Relaxed crystal structures

Tm3Y13O24 (P1), relaxed in r2SCAN:
{"group": "P1", "cell": {"a": 9.145, "b": 9.152, "c": 9.153, "alpha": 109.47, "beta": 109.46, "gamma": 109.41}, "sites": [["Tm", "1a", 0, 0, 0], ["Tm", "1a", 0.2162, 0.7521, 0.9674], ["Tm", "1a", 0.4992, 0.0002, 0.4985], ["Y", "1a", 0.0336, 0.7844, 0.2489], ["Y", "1a", 0.2487, 0.0321, 0.7825], ["Y", "1a", 0.2491, 0.5343, 0.2818], ["Y", "1a", 0.2828, 0.2498, 0.5317], ["Y", "1a", 0.4667, 0.7188, 0.7503], ["Y", "1a", 0.4979, 0.5005, -0.0001], ["Y", "1a", 0.5307, 0.2812, 0.2498], ["Y", "1a", 0.716, 0.7509, 0.4683], ["Y", "1a", 0.7489, 0.9671, 0.2168], ["Y", "1a", 0.7503, 0.4679, 0.7186], ["Y", "1a", 0.7818, 0.2487, 0.0319], ["Y", "1a", 0.9658, 0.217, 0.7505], ["Y", "1a", 0.9997, 0.5007, 0.501], ["O", "1a", 0.0139, 0.4725, 0.7447], ["O", "1a", 0.0324, 0.0435, 0.2681], ["O", "1a", 0.0426, 0.2682, 0.0325], ["O", "1a", 0.2274, 0.2705, 0.759], ["O", "1a", 0.2285, 0.4588, 0.4892], ["O", "1a", 0.2373, 0.7708, 0.7308], ["O", "1a", 0.2635, 0.9887, 0.5317], ["O", "1a", 0.2674, 0.0298, 0.0424], ["O", "1a", 0.2742, 0.7654, 0.228], ["O", "1a", 0.4569, 0.4896, 0.229], ["O", "1a", 0.4648, 0.7404, 0.0107], ["O", "1a", 0.4898, 0.2258, 0.4579], ["O", "1a", 0.5084, 0.7758, 0.5421], ["O", "1a", 0.5301, 0.2605, 0.9892], ["O", "1a", 0.5422, 0.5117, 0.7724], ["O", "1a", 0.7242, 0.2353, 0.768], ["O", "1a", 0.7318, 0.967, 0.9571], ["O", "1a", 0.7359, 0.0113, 0.468], ["O", "1a", 0.7609, 0.2296, 0.2719], ["O", "1a", 0.7704, 0.542, 0.511], ["O", "1a", 0.7704, 0.7292, 0.2394], ["O", "1a", 0.9592, 0.7328, 0.9673], ["O", "1a", 0.9663, 0.9571, 0.7319], ["O", "1a", 0.9884, 0.5322, 0.2599]]}

TmHf3O3N3 (I213), relaxed in r2SCAN:
{"group": "I2_13", "cell": {"a": 10.137}, "sites": [["Tm", "8a", 0.2511, 0.2511, 0.2511], ["Hf", "12b", 0.964, 0, 0.25], ["Hf", "12b", 0.4793, 0, 0.25], ["N", "24c", 0.3943, 0.1421, 0.3826], ["O", "24c", 0.5941, 0.8466, 0.6242]]}

TmScS3 (Pnma), relaxed in r2SCAN:
{"group": "Pnma", "cell": {"a": 6.929, "b": 9.514, "c": 6.321}, "sites": [["Tm", "4c", 0.1012, 0.25, 0.9575], ["Sc", "4b", 0, 0, 0.5], ["S", "4c", 0.4479, 0.25, 0.15], ["S", "8d", 0.3162, 0.0744, 0.6759]]}

Tm3ScS6 (Ia-3), relaxed in r2SCAN:
{"group": "Ia-3", "cell": {"a": 12.355}, "sites": [["Sc", "8b", 0.25, 0.25, 0.25], ["Tm", "24d", 0.9503, 0, 0.25], ["S", "48e", 0.3906, 0.1648, 0.3817]]}

TmScS3 (R3c), relaxed in r2SCAN:
{"group": "R3c", "cell": {"a": 6.616, "c": 17.867}, "sites": [["Tm", "6a", 0, 0, 0.303], ["Sc", "6a", 0, 0, 0.0002], ["S", "18b", 0.0386, 0.352, 0.0721]]}

Tm4Se3S3 (I213), relaxed in r2SCAN:
{"group": "I2_13", "cell": {"a": 12.757}, "sites": [["Tm", "8a", 0.2424, 0.2424, 0.2424], ["Tm", "12b", 0.9547, 0, 0.25], ["Tm", "12b", 0.4463, 0, 0.25], ["Se", "24c", 0.3918, 0.1644, 0.3833], ["S", "24c", 0.6048, 0.8403, 0.6157]]}

TmY3Se3S3 (I213), relaxed in r2SCAN:
{"group": "I2_13", "cell": {"a": 12.918}, "sites": [["Tm", "8a", 0.2429, 0.2429, 0.2429], ["Y", "12b", 0.9548, 0, 0.25], ["Y", "12b", 0.4461, 0, 0.25], ["Se", "24c", 0.3907, 0.1656, 0.3826], ["S", "24c", 0.6064, 0.8387, 0.6169]]}

LaTm3Se3S3 (I213), relaxed in r2SCAN:
{"group": "I2_13", "cell": {"a": 12.963}, "sites": [["La", "8a", 0.2324, 0.2324, 0.2324], ["Tm", "12b", 0.9537, 0, 0.25], ["Tm", "12b", 0.4557, 0, 0.25], ["Se", "24c", 0.3927, 0.1611, 0.3795], ["S", "24c", 0.5961, 0.8525, 0.6084]]}

Tm3ScS6 (F222), relaxed in r2SCAN:
{"group": "F222", "cell": {"a": 10.811, "b": 7.769, "c": 22.754}, "sites": [["Sc", "8g", 0, 0, 0.0836], ["Tm", "8g", 0, 0, 0.2545], ["Tm", "8h", 0.25, 0.25, 0.1649], ["Tm", "8h", 0.25, 0.25, -0.0045], ["S", "16k", 0.2383, 0.0097, 0.0805], ["S", "16k", 0.0036, 0.2356, 0.1679], ["S", "8i", 0.25, 0.0119, 0.25], ["S", "8f", 0, 0.2287, 0]]}

Tm3ScS6 (C2/m), relaxed in r2SCAN:
{"group": "C2/m", "cell": {"a": 6.584, "b": 11.546, "c": 6.627, "beta": 109.25}, "sites": [["Tm", "2b", 0, 0.5, 0], ["Sc", "2c", 0, 0, 0.5], ["Tm", "4h", 0, 0.3317, 0.5], ["S", "4i", 0.2588, 0, 0.2597], ["S", "8j", 0.2585, 0.3428, 0.265]]}

Tm3ScS6 (C2/m), relaxed in r2SCAN:
{"group": "C2/m", "cell": {"a": 6.704, "b": 11.585, "c": 6.425, "beta": 110.05}, "sites": [["Sc", "2b", 0, 0.5, 0], ["Tm", "2c", 0, 0, 0.5], ["Tm", "4h", 0, 0.3303, 0.5], ["S", "4i", 0.2667, 0, 0.2495], ["S", "8j", 0.2445, 0.3402, 0.2516]]}
